Relaxed surfaces of Tl2Ru2O7 (Fd-3m)

Miller indices refer to the conventional cell with roughly a = 10.2 Å. A slab's termination, or an adsorbate's site, needn't be the most stable one. Unless it was free, the lattice is the bulk crystal's, which may come from another functional.

A (110) slab (42 O, 12 Ru and 12 Tl atoms, net moment 0.3 μB), relaxed in r2SCAN with the first 30 atoms held:
66
Lattice="7.2214 0 0 0 10.2266 0 0 0 25.2808" pbc="T T F"
O 0.353 3.835 10.821
O 3.259 3.835 10.849
O 3.963 6.392 10.821
O 6.87 6.392 10.849
Ru 1.79 2.557 11.187
Tl 5.401 2.557 11.187
Tl 1.79 7.67 11.187
Ru 5.401 7.67 11.187
O 0.322 1.278 11.525
O 3.933 8.948 11.525
O 3.228 1.278 11.554
O 6.839 8.948 11.554
Ru 3.591 0 12.993
Ru 7.202 0 12.993
O 5.396 0.759 12.993
O 1.786 3.316 12.993
O 5.396 3.835 12.993
Tl 3.591 5.113 12.993
Tl 7.202 5.113 12.993
O 1.786 6.392 12.993
O 5.396 6.911 12.993
O 1.786 9.467 12.993
O 0.343 1.278 14.431
O 3.953 8.948 14.431
O 3.249 1.278 14.46
O 6.86 8.948 14.46
Ru 1.781 2.557 14.798
Tl 5.391 2.557 14.798
Tl 1.781 7.67 14.798
Ru 5.391 7.67 14.798
O 1.67 1.62 6.551
O 5.299 8.634 6.554
Tl 5.487 2.522 7.06
Tl 1.786 7.654 7.084
Ru 1.799 2.803 7.775
O 6.853 6.336 7.829
Ru 5.428 7.435 7.759
O 3.297 3.799 7.886
O 0.323 3.851 7.861
O 3.902 6.44 7.934
Tl 3.603 10.209 9.239
O 5.737 1.438 9.26
O 1.451 8.782 9.27
O 1.712 1.835 9.359
O 5.407 4.466 9.418
Ru 3.611 5.116 9.395
Ru 7.213 5.116 9.388
O 1.79 5.754 9.396
O 5.523 8.384 9.362
Tl 7.206 10.225 9.574
O 0.267 3.722 15.246
O 3.3 3.721 15.236
O 3.86 6.517 15.233
O 6.902 6.499 15.252
O 5.402 4.456 16.212
O 1.766 5.773 16.224
Tl 0 0.011 16.445
Ru 3.582 5.119 16.429
Tl 3.608 10.218 16.445
O 1.781 1.812 16.489
Ru 7.194 5.108 16.468
O 5.387 8.414 16.487
O 5.412 1.141 16.579
O 1.796 9.086 16.582
O 3.602 5.119 18.097
O 7.193 5.103 18.124

A (110) slab (42 O, 12 Ru and 12 Tl atoms), relaxed in r2SCAN:
66
Lattice="7.2214 0 0 0 10.2266 0 0 0 25.252" pbc="T T F"
Tl 1.798 7.994 6.852
O 0.277 1.236 7.395
O 3.251 1.221 7.465
Ru 1.761 2.156 7.566
O 4.074 8.897 7.698
O 6.778 8.911 7.705
O 1.787 3.354 8.944
O 1.79 6.305 8.899
O 1.813 9.507 8.911
Ru 3.678 10.112 8.917
Ru 7.176 10.124 8.929
O 5.398 3.938 8.995
O 5.421 0.625 9.116
O 5.421 6.866 9.135
Tl 7.138 5.23 9.235
Tl 3.68 5.252 9.219
O 0.376 1.342 10.39
O 3.267 1.31 10.443
O 3.904 8.935 10.47
O 6.924 8.931 10.462
Tl 5.42 2.458 10.626
Tl 1.79 7.728 10.736
Ru 1.793 2.556 10.834
Ru 5.418 7.686 10.801
O 0.323 3.846 11.164
O 3.217 3.855 11.178
O 3.877 6.464 11.204
O 6.943 6.473 11.227
Tl 3.605 0.043 12.538
O 5.405 1.39 12.624
O 1.796 1.793 12.624
O 5.408 4.568 12.624
Ru 0.001 5.126 12.63
Ru 3.593 5.126 12.617
O 1.797 5.787 12.623
O 5.408 8.439 12.623
O 1.798 8.987 12.623
Tl 7.211 0.045 12.708
O 3.872 6.473 14.019
O 6.938 6.465 14.043
O 3.27 3.846 14.083
O 0.377 3.856 14.069
Ru 1.8 2.557 14.414
Ru 5.397 7.687 14.446
Tl 1.805 7.729 14.51
Tl 5.394 2.459 14.621
O 0.326 1.311 14.803
O 3.891 8.933 14.784
O 6.911 8.936 14.775
O 3.217 1.343 14.859
Tl 3.677 5.23 16.012
Tl 7.136 5.253 16.027
O 5.393 0.625 16.13
O 5.394 6.868 16.111
O 1.805 3.355 16.304
O 5.417 3.939 16.252
O 1.804 6.306 16.348
O 1.78 9.506 16.335
Ru 3.639 10.125 16.318
Ru 7.137 10.112 16.329
O 4.037 8.911 17.541
O 6.741 8.896 17.548
Ru 1.832 2.156 17.68
O 0.342 1.22 17.782
O 3.316 1.235 17.851
Tl 1.796 7.994 18.395

A (110) slab (42 O, 12 Ru and 12 Tl atoms, net moment 0.9 μB), relaxed in r2SCAN with the first 22 atoms held:
66
Lattice="7.2214 0 0 0 10.2266 0 0 0 23.8132" pbc="T T F"
Ru 3.591 0 10.821
Ru 7.202 0 10.821
O 5.396 0.759 10.821
O 1.786 3.316 10.821
O 5.396 3.835 10.821
Tl 3.591 5.113 10.821
Tl 7.202 5.113 10.821
O 1.786 6.392 10.821
O 5.396 6.911 10.821
O 1.786 9.467 10.821
O 0.343 1.278 12.259
O 3.249 1.278 12.288
O 3.953 8.948 12.259
O 6.86 8.948 12.288
Ru 1.781 2.557 12.626
Tl 5.391 2.557 12.626
Tl 1.781 7.67 12.626
Ru 5.391 7.67 12.626
O 0.312 3.835 12.964
O 3.218 3.835 12.993
O 3.923 6.392 12.964
O 6.829 6.392 12.993
Tl 3.605 10.164 6.333
O 5.422 4.957 6.713
O 1.799 5.269 6.708
O 5.588 1.253 7.174
O 1.716 1.889 7.245
O 5.441 8.318 7.241
O 1.565 8.958 7.173
Tl 7.2 0.008 7.321
Ru 0.001 5.105 7.31
Ru 3.61 5.124 7.276
O 3.332 3.828 8.627
O 3.864 6.4 8.647
O 0.313 3.852 8.679
O 6.882 6.36 8.672
Ru 1.822 2.509 8.928
Ru 5.38 7.712 8.931
Tl 5.376 2.352 9.031
Tl 1.817 7.879 9.037
O 0.342 1.287 9.417
O 3.926 8.911 9.43
O 3.252 1.353 9.495
O 6.841 8.911 9.46
Tl 7.177 0.09 14.335
O 5.323 1.261 14.37
O 5.364 4.379 14.353
Ru 7.139 5.163 14.444
O 1.743 5.848 14.364
O 1.643 8.974 14.374
Tl 3.572 10.135 14.351
O 1.891 1.698 14.46
Ru 3.536 5.068 14.452
O 5.475 8.54 14.455
O 2.991 3.824 15.676
O 6.616 6.414 15.68
O 0.311 3.892 16.007
O 3.954 6.332 15.974
Ru 1.537 2.547 16.121
Ru 5.155 7.714 16.117
O 0.215 1.273 16.298
O 3.734 8.919 16.26
Tl 5.271 2.7 16.637
Tl 1.659 7.499 16.582
O 2.424 2.206 17.53
O 6.078 8.171 17.452

A (111) slab (28 O, 8 Ru and 8 Tl atoms, net moment 0.1 μB), relaxed in r2SCAN with the first 18 atoms held:
44
Lattice="7.2214 0 0 -3.6008 6.2596 0 0 0 24.7666" pbc="T T F"
O -0.332 4.369 10.735
O 1.805 0.62 10.758
O 3.983 4.385 10.758
Ru 0 0 11.196
Ru 3.611 0 11.196
Ru -1.8 3.13 11.196
Tl 1.81 3.13 11.196
O -0.363 1.874 11.634
O 1.815 5.639 11.634
O 3.952 1.891 11.658
O -1.795 3.551 13.109
O -0.353 6.045 13.109
O -3.259 6.062 13.132
O 1.815 3.127 13.408
Tl 0.01 2.083 14.146
Tl 3.621 2.083 14.146
Ru -1.79 5.213 14.146
Tl 1.82 5.213 14.146
O -0.335 1.893 7.347
O 3.953 1.89 7.329
O 1.813 5.606 7.347
O -1.785 5.209 7.543
Tl 1.802 1.018 8.213
Ru 5.412 1.046 8.167
Tl -0.003 4.179 8.212
Tl 3.637 4.19 8.213
O 1.816 3.127 8.959
O 3.963 0.229 9.339
O 6.882 0.196 9.317
O 5.398 2.71 9.339
O 5.47 1.013 14.926
O 1.799 0.664 15.139
O 3.942 4.369 15.139
O -0.286 4.342 15.205
O 3.234 2.306 16.615
Ru 1.796 1.006 17.015
Ru 3.644 4.201 17.015
O 0.446 2.346 17.056
Ru -0.051 4.207 17.098
O 1.809 4.703 17.056
Tl 5.404 1.051 17.416
O -3.184 6.018 17.425
O -1.838 3.645 17.451
O -0.456 6.035 17.451

A (331) slab (70 O, 20 Ru and 20 Tl atoms, net moment 0.7 μB), relaxed in r2SCAN with the first 43 atoms held:
110
Lattice="7.2214 0 0 3.6008 15.7591 0 0 0 26.959" pbc="T T F"
O 1.805 3.228 11.31
O 3.973 9.04 11.42
O 6.88 9.046 11.449
O 5.416 0.739 11.896
Ru 0 0 12.07
Ru 3.611 0 12.07
Tl 1.8 7.88 12.07
Ru 5.411 7.88 12.07
O 5.406 15.02 12.244
O 3.943 6.713 12.692
O 6.849 6.719 12.72
O 9.017 12.531 12.83
O 5.406 12.026 12.949
O 0.363 1.574 13.178
O 3.269 1.581 13.206
Ru 1.8 2.902 13.242
Tl 5.411 2.902 13.242
Tl 3.601 10.782 13.242
Tl 7.211 10.782 13.242
O 3.238 4.231 13.306
O 7.553 4.224 13.278
O 9.017 9.537 13.535
O 5.406 9.032 13.653
O 7.574 14.844 13.764
O 10.48 14.851 13.792
O 1.795 6.544 14.239
Ru 3.601 5.805 14.413
Ru 7.211 5.805 14.413
Tl 5.401 13.684 14.413
Ru 9.012 13.684 14.413
O 5.406 5.065 14.587
O 7.543 12.517 15.035
O 3.228 12.524 15.063
O 1.795 2.577 15.173
O 5.406 2.072 15.292
O 3.963 7.379 15.521
O 6.87 7.385 15.549
Tl 3.601 0.827 15.585
Tl 7.211 0.827 15.585
Ru 5.401 8.707 15.585
Tl 9.012 8.707 15.585
O 3.933 10.028 15.621
O 6.839 10.035 15.649
O 6.71 6.299 7.612
Tl 1.775 7.633 7.643
O 1.764 4.888 7.912
O 4.046 6.259 7.931
Ru 3.56 4.496 8.138
Ru 7.177 4.545 8.13
O 5.379 0.138 8.238
O 1.777 0.59 8.252
O 5.38 3.987 8.292
O 4.087 8.772 8.431
Ru 5.397 7.416 8.504
O 6.788 8.646 8.652
Tl 3.585 14.831 8.677
Tl 7.179 14.852 8.666
O 3.261 2.756 8.772
O 7.574 2.837 8.832
O 5.412 13.615 8.807
O 9.059 13.059 9.041
Ru 1.768 1.859 9.626
Tl 5.386 1.955 9.653
O 9.064 9.591 9.713
Ru 3.689 10.025 9.812
O 5.449 10.73 9.781
Ru 7.226 10.011 9.852
O 5.32 6.843 10.341
O 0.276 0.874 10.383
O 3.245 0.897 10.438
O 1.755 6.383 10.599
Tl 5.416 12.885 10.886
Ru 9.034 12.866 10.873
O 7.562 14.182 10.949
Tl 3.552 5.023 10.951
Tl 7.297 4.957 10.959
O 3.317 11.567 10.974
O 7.555 11.574 10.96
O 3.27 14.167 10.992
O 5.425 3.742 11.236
O 5.323 15.35 15.827
O 7.565 4.843 16.04
O 9.104 14.936 16.013
O 3.243 4.929 16.096
O 5.376 12.309 16.525
Ru 1.801 3.653 16.838
Tl 5.389 3.687 16.844
O 8.981 10.847 16.838
Ru 3.547 11.636 16.761
Ru 7.151 11.556 16.79
O 7.554 2.55 17.314
O 3.292 2.652 17.317
O 5.45 8.241 17.537
O 8.821 7.814 17.627
O 3.019 13.126 17.674
O 7.388 15.626 17.7
Tl 7.258 6.402 17.762
Ru 8.778 14.456 17.83
Tl 3.511 6.516 17.944
O 7.591 13.074 18.059
O 5.47 5.368 18.191
O 1.801 4.905 18.27
O 6.62 10.596 18.261
Tl 5.292 14.375 18.361
O 3.969 10.727 18.52
Ru 5.149 9.39 18.961
O 9.692 15.162 19.07
O 3.735 8.264 19.394
Tl 8.873 9.758 19.356
O 6.117 9.201 20.332

A (211) slab (70 O, 20 Ru and 20 Tl atoms, net moment 0.2 μB), relaxed in r2SCAN with the first 40 atoms held:
110
Lattice="7.2214 0 0 0.0396 17.6967 0 0 0 25.2763" pbc="T T F"
Ru 3.621 5.902 10.763
Ru 7.231 5.902 10.763
Tl 3.64 14.75 10.763
Tl 7.251 14.75 10.763
O 3.983 3.989 10.975
O 6.89 3.965 10.959
O 6.919 17.238 10.959
O 4.013 17.261 10.975
O 1.815 5.463 11.383
O 1.825 9.887 11.383
Tl 1.81 2.951 11.807
Ru 5.421 2.951 11.807
O 5.436 9.587 11.807
Ru 1.83 11.799 11.807
Tl 5.441 11.799 11.807
O 5.446 14.011 11.807
O 1.805 0.439 12.23
O 1.835 13.711 12.23
O 6.859 1.913 12.638
O 6.869 6.337 12.638
O 3.952 1.936 12.655
O 3.962 6.361 12.655
Ru 0 0 12.85
Ru 3.611 0 12.85
Tl 0.02 8.848 12.85
Tl 3.63 8.848 12.85
O 3.299 11.336 13.045
O 3.309 15.76 13.045
O 0.392 11.36 13.062
O 0.402 15.784 13.062
O 5.426 3.985 13.47
O 5.456 17.258 13.47
O 1.815 3.685 13.893
Tl 1.82 5.898 13.893
Ru 5.431 5.898 13.893
O 1.825 8.11 13.893
Ru 1.84 14.746 13.893
Tl 5.451 14.746 13.893
O 5.436 7.81 14.317
O 5.446 12.234 14.317
O 1.888 5.357 6.295
Tl 5.415 5.9 7.39
O 4.28 12.437 7.486
O 6.614 12.456 7.499
O 5.415 3.54 7.694
Ru 1.818 6.021 7.845
O 1.819 7.796 8.055
O 1.82 11.961 8.374
O 3.957 0.367 8.526
O 6.854 0.376 8.528
Tl 3.789 2.701 8.756
Tl 7.047 2.722 8.789
O 0.29 9.81 8.802
O 3.332 9.827 8.816
Ru 0.037 11.609 8.801
Ru 3.607 11.624 8.787
O 0.398 5.395 8.867
O 3.239 5.393 8.871
O 5.45 15.677 9.434
O 1.82 2.341 9.518
O 5.437 11.203 9.504
Tl 5.433 8.717 9.565
Tl 1.838 17.591 9.62
Ru 1.828 8.817 9.695
Ru 5.451 17.544 9.65
O 1.839 15.329 9.763
O 5.413 1.85 10.196
O 5.434 6.275 10.214
O 3.243 7.794 10.532
O 0.294 12.338 10.537
O 3.357 12.344 10.527
O 0.409 7.795 10.554
O 0.386 0.444 14.735
O 3.221 0.417 14.748
O 3.34 13.744 14.652
O 0.325 13.764 14.681
Tl 3.673 2.838 14.906
Tl 7.164 2.853 14.879
Ru 3.654 11.849 15.048
Ru 7.224 11.816 15.007
O 6.883 9.894 15.107
O 3.964 5.438 15.185
O 6.918 5.448 15.189
O 4.091 9.992 15.272
O 1.838 11.537 15.423
O 1.884 15.721 15.487
Ru 5.448 8.818 15.907
Tl 5.461 17.59 16.008
O 5.442 2.232 16.135
Ru 1.838 17.499 16.125
O 5.422 15.177 16.268
Tl 1.815 9.155 16.409
O 4.051 7.812 16.715
O 6.795 12.239 16.696
O 4.106 12.31 16.718
O 1.828 6.365 16.785
O 6.761 7.858 16.815
O 1.702 1.552 16.865
Ru 3.698 6 16.997
Ru 7.189 6.011 16.996
Tl 0.143 14.552 16.981
Tl 3.512 14.585 17.018
O 0.341 16.981 17.131
O 3.298 17.051 17.185
Ru 1.862 3.249 17.261
O 5.44 5.577 17.566
O 0.411 4.248 17.727
O 3.295 4.223 17.797
O 1.827 14.117 18.098
Tl 5.481 2.989 18.563
